Relaxed structures from a DFT study of interstitial F in amorphous In-Ga-Zn oxide (In:Ga:Zn = 10:1:1)

They can include metastable forms and reference structures, such as a clean host or a free molecule. Learned potentials proposed many of the starting structures, and made any amorphous part.

A periodic cell (FGa6In60O105Zn6, charge -1), relaxed in r2SCAN:
178
Lattice="13.3438 0 0 0 13.3438 0 0 0 13.3438" pbc="T T T"
O 5.989 0.964 0.142
O 3.286 1.712 0.154
In 8.293 7.011 0.151
In 11.925 1.495 0.325
O 6.384 9.247 0.325
O 0.42 2.581 0.396
O 4.154 5.981 0.369
O 9.233 8.969 0.501
Ga 11.1 9.287 0.487
In 3.368 3.912 0.645
O 6.901 5.497 0.551
O 4.097 11.843 0.586
O 8.098 12.16 0.652
O 1.206 10.68 0.808
O 11.46 11.105 0.848
In 6.627 3.012 1.129
O 12.826 5.138 1.123
O 10.744 2.942 1.302
Ga 1.727 8.952 1.268
O 3.527 8.877 1.595
In 5.085 10.313 1.605
In 4.755 0.184 1.712
In 11.089 6.025 1.748
In 9.94 12.476 1.674
O 11.622 8.105 1.779
Zn 0.273 3.621 1.985
In 5.311 5.966 2.045
O 11.96 0.15 2.129
In 13.208 11.702 2.063
O 5.039 3.876 2.197
O 9.022 6.818 2.256
O 2.16 4.25 2.476
O 6.216 1.422 2.788
In 9.238 8.805 2.841
O 6 11.979 2.769
O 3.187 0.907 2.888
O 9.412 10.853 2.938
O 9.171 0.565 2.987
In 9.731 2.574 3.033
O 7.888 3.597 2.968
O 1.313 8.219 2.974
O 10.475 4.759 3.416
In 1.68 6.117 3.407
O 3.785 6.634 3.519
O 12.521 10.373 3.542
O 3.554 10.987 3.512
O 6.589 6.241 3.623
O 5.508 9.106 3.557
O 0.223 2.697 3.68
In 3.314 8.874 3.73
O 12.976 6.085 3.796
In 12.636 8.264 3.797
O 0.702 12.666 3.776
In 7.412 13.258 3.8
In 2.463 2.624 3.895
In 8.517 5.439 3.913
In 12.454 0.769 4.173
In 6.182 2.951 4.24
In 2.783 12.781 4.329
O 10.637 8.391 4.411
Zn 10.572 10.807 4.435
In 12.196 4.189 4.517
Ga 6.442 7.849 4.498
In 5.512 10.963 4.63
O 11.014 2.321 4.702
O 8.02 8.713 4.673
O 4.249 3.575 4.821
O 11.52 12.344 5.203
In 4.086 5.686 5.429
In 0.019 11.154 5.395
O 7.051 1.298 5.47
O 7.236 11.944 5.466
O 2.677 1.317 5.561
O 2.071 6.336 5.571
O 7.373 4.012 5.728
O 0.124 8.985 5.71
O 3.18 9.269 5.744
O 4.458 12.479 5.654
O 8.858 6.319 5.819
F 1.832 3.747 5.862
Ga 9.44 8.237 5.878
O 5.658 7.093 5.992
O 13.003 1.121 6.22
O 9.696 10.263 6.179
O 1.766 12.018 6.184
O 12.343 4.611 6.511
O 5.577 10.165 6.659
In 3.738 2.802 6.806
Zn 0.842 5.27 6.821
In 1.878 8.124 6.831
In 8.3 2.27 6.853
In 11.386 2.04 7.017
In 6.992 5.633 6.987
In 3.472 11.007 7.039
In 5.906 13.254 6.96
In 1.398 0.587 7.08
In 7.784 10.604 7.117
O 9.804 0.633 7.158
O 4.659 4.739 7.221
In 10.622 12.041 7.165
In 10.492 5.552 7.336
O 10.54 7.682 7.279
O 9.974 3.48 7.429
O 12.452 10.942 7.418
In 12.254 8.739 7.457
O 5.371 1.818 7.628
O 0.263 7.121 7.738
In 5.438 8.429 7.782
O 7.662 8.639 7.857
O 3.469 7.624 8.187
O 1.962 9.945 8.237
O 2.513 1.917 8.318
O 7.024 12.113 8.388
O 4.29 12.437 8.396
O 1.898 5.034 8.537
O 8.567 5.609 8.509
O 6.093 6.596 8.705
O 7.742 2.617 8.819
O 9.606 11.058 8.769
In 4.022 5.786 9.031
O 1.16 12.909 8.964
O 12.108 1.819 9.062
O 11.547 5.489 9.179
In 0.316 10.957 9.246
In 5.728 2.714 9.498
O 12.434 9.131 9.547
Ga 8.316 4.151 9.646
In 0.273 6.067 9.576
In 7.911 7.4 9.565
O 4.904 9.558 9.567
In 3.104 0.221 9.757
In 2.084 3.343 9.879
In 2.894 9.032 9.927
Zn 8.539 12.097 9.949
In 11.546 3.542 9.999
O 4.057 3.928 9.984
In 5.628 11.656 10.041
In 10.518 9.728 10.218
O 12.109 12.092 10.245
In 13.178 0.576 10.344
O 0.233 4.061 10.468
O 1.662 7.396 10.545
O 9.686 7.851 10.501
O 4.777 1.247 10.616
O 6.745 4.285 10.558
O 9.703 4.328 10.807
O 1.71 1.481 10.911
O 7.33 13.104 10.94
Zn 10.729 6.312 10.987
O 4.449 6.695 11.02
O 1.31 10.253 11.048
O 3.736 12.014 11.029
O 6.904 10.265 11.08
O 12.6 6.442 11.524
O 7.151 7.2 11.636
In 0.111 8.475 11.593
In 5.58 8.702 11.645
O 9.615 11.091 11.555
In 5.778 5.381 12.031
O 11.643 3.04 12.072
O 3.561 9.066 12.061
O 11.742 9.475 12.141
In 11.467 11.964 12.216
Ga 4.746 1.713 12.35
In 2.777 6.822 12.365
O 13.155 0.112 12.491
In 13.328 4.534 12.546
O 2.084 4.756 12.5
In 2.745 11.005 12.55
In 7.998 0.472 12.734
O 5.166 3.479 12.789
In 7.984 10.465 12.847
Zn 1.532 1.301 12.856
In 9.809 3.742 12.888
O 10.282 0.233 13.065
O 8.19 2.525 13.189
O 10.041 5.832 13.154
O 1.174 7.819 13.322

A periodic cell (FGa6In60O105Zn6, charge -1), relaxed in HSE06:
178
Lattice="13.3438 0 0 0 13.3438 0 0 0 13.3438" pbc="T T T"
O 3.268 1.767 0.144
In 8.306 7.025 0.132
O 5.968 0.976 0.157
In 11.915 1.503 0.33
O 6.381 9.287 0.326
O 0.393 2.585 0.404
O 4.151 5.998 0.387
O 6.893 5.562 0.534
O 9.227 8.97 0.485
Ga 11.097 9.297 0.479
O 4.093 11.843 0.602
O 8.109 12.175 0.644
In 3.38 3.939 0.654
O 1.223 10.694 0.818
O 11.469 11.114 0.824
In 6.615 2.981 1.148
O 12.799 5.133 1.115
O 10.704 2.916 1.293
Ga 1.74 8.965 1.276
O 3.535 8.904 1.617
In 5.089 10.324 1.614
In 4.759 0.176 1.728
In 11.085 6.033 1.729
In 9.94 12.481 1.675
O 11.603 8.113 1.779
Zn 0.299 3.642 1.982
In 5.322 5.968 2.043
O 11.958 0.139 2.134
In 13.207 11.7 2.067
O 5.058 3.89 2.188
O 9.043 6.825 2.241
O 2.177 4.257 2.494
O 6.213 1.43 2.808
In 9.267 8.797 2.828
O 5.994 11.99 2.783
O 3.203 0.901 2.9
O 9.457 10.834 2.911
O 9.151 0.553 2.992
In 9.729 2.559 3.034
O 7.898 3.594 2.995
O 1.334 8.214 2.974
O 10.486 4.766 3.398
In 1.7 6.122 3.428
O 3.8 6.631 3.535
O 12.568 10.362 3.539
O 3.554 10.994 3.54
O 6.615 6.262 3.593
O 5.508 9.123 3.58
O 0.226 2.71 3.679
In 3.323 8.879 3.74
O 13.001 6.087 3.787
In 12.657 8.258 3.795
O 0.698 12.675 3.772
In 7.4 13.268 3.821
In 2.465 2.62 3.893
In 8.533 5.453 3.88
In 12.464 0.768 4.174
In 6.194 2.952 4.26
In 2.772 12.783 4.333
O 10.663 8.437 4.406
Zn 10.58 10.783 4.438
In 12.19 4.187 4.506
Ga 6.449 7.85 4.491
O 8.044 8.682 4.645
In 5.491 10.975 4.64
O 11.025 2.308 4.674
O 4.258 3.56 4.816
O 11.53 12.316 5.216
In 4.089 5.674 5.435
In 0.017 11.138 5.401
O 7.052 1.298 5.489
O 7.206 11.945 5.471
O 2.657 1.316 5.554
O 2.087 6.345 5.578
O 0.119 8.975 5.72
O 3.157 9.272 5.744
O 4.439 12.478 5.677
O 7.341 4.003 5.761
O 8.869 6.305 5.796
F 1.838 3.755 5.852
Ga 9.461 8.229 5.854
O 5.672 7.077 5.981
O 12.995 1.126 6.226
O 9.654 10.259 6.186
O 1.752 12.014 6.18
O 12.335 4.672 6.471
O 5.56 10.145 6.659
In 3.735 2.788 6.795
Zn 0.84 5.282 6.814
In 1.883 8.121 6.84
In 8.293 2.275 6.856
In 11.361 1.984 7.034
In 7.025 5.651 6.969
In 3.455 11.002 7.035
In 5.888 13.244 6.974
In 1.387 0.576 7.071
In 7.755 10.594 7.117
O 9.797 0.596 7.164
O 4.606 4.725 7.216
O 10.561 7.663 7.242
In 10.613 12.002 7.165
In 10.508 5.535 7.334
O 9.983 3.461 7.363
O 12.448 10.921 7.423
In 12.262 8.723 7.468
O 5.343 1.795 7.642
O 0.282 7.134 7.766
In 5.433 8.414 7.785
O 7.632 8.65 7.885
O 3.476 7.611 8.191
O 1.975 9.938 8.247
O 2.503 1.897 8.295
O 7.002 12.093 8.388
O 4.275 12.414 8.406
O 1.875 5.029 8.54
O 8.579 5.603 8.504
O 6.1 6.573 8.678
O 7.72 2.638 8.803
O 9.617 11.053 8.786
In 4.028 5.773 9.027
O 1.159 12.898 8.956
O 12.092 1.817 9.082
O 11.562 5.457 9.174
In 0.321 10.943 9.249
In 5.713 2.713 9.496
O 12.431 9.136 9.547
Ga 8.302 4.154 9.648
In 0.285 6.059 9.586
In 7.908 7.393 9.554
O 4.907 9.532 9.579
In 3.106 0.214 9.757
In 2.07 3.323 9.829
In 2.899 9.017 9.931
In 11.563 3.537 10.028
O 4.033 3.913 9.955
In 5.609 11.632 10.029
Zn 8.538 12.096 9.953
In 10.528 9.725 10.232
In 13.179 0.559 10.329
O 12.13 12.075 10.263
O 0.252 4.052 10.488
O 9.691 7.847 10.458
O 4.758 1.268 10.629
O 6.729 4.288 10.553
O 1.669 7.394 10.555
O 9.697 4.295 10.796
O 1.704 1.473 10.88
O 7.359 13.139 10.939
Zn 10.741 6.316 10.958
O 4.447 6.669 11.025
O 1.329 10.242 11.044
O 3.743 12.023 11.038
O 6.878 10.308 11.107
O 12.61 6.44 11.509
O 7.154 7.234 11.615
In 0.125 8.475 11.596
O 9.624 11.076 11.566
In 5.591 8.72 11.655
In 5.788 5.39 12.035
O 11.637 3.072 12.09
O 3.58 9.067 12.059
O 11.745 9.435 12.139
In 11.45 11.994 12.215
Ga 4.734 1.74 12.36
In 2.783 6.818 12.371
O 13.121 0.148 12.465
In 2.767 10.995 12.548
In 13.327 4.543 12.553
O 2.066 4.787 12.561
In 7.989 0.485 12.736
Zn 1.518 1.355 12.827
O 5.178 3.499 12.799
In 9.796 3.739 12.886
In 7.982 10.483 12.853
O 10.277 0.241 13.075
O 10.024 5.821 13.148
O 8.174 2.532 13.205
O 1.201 7.847 13.316
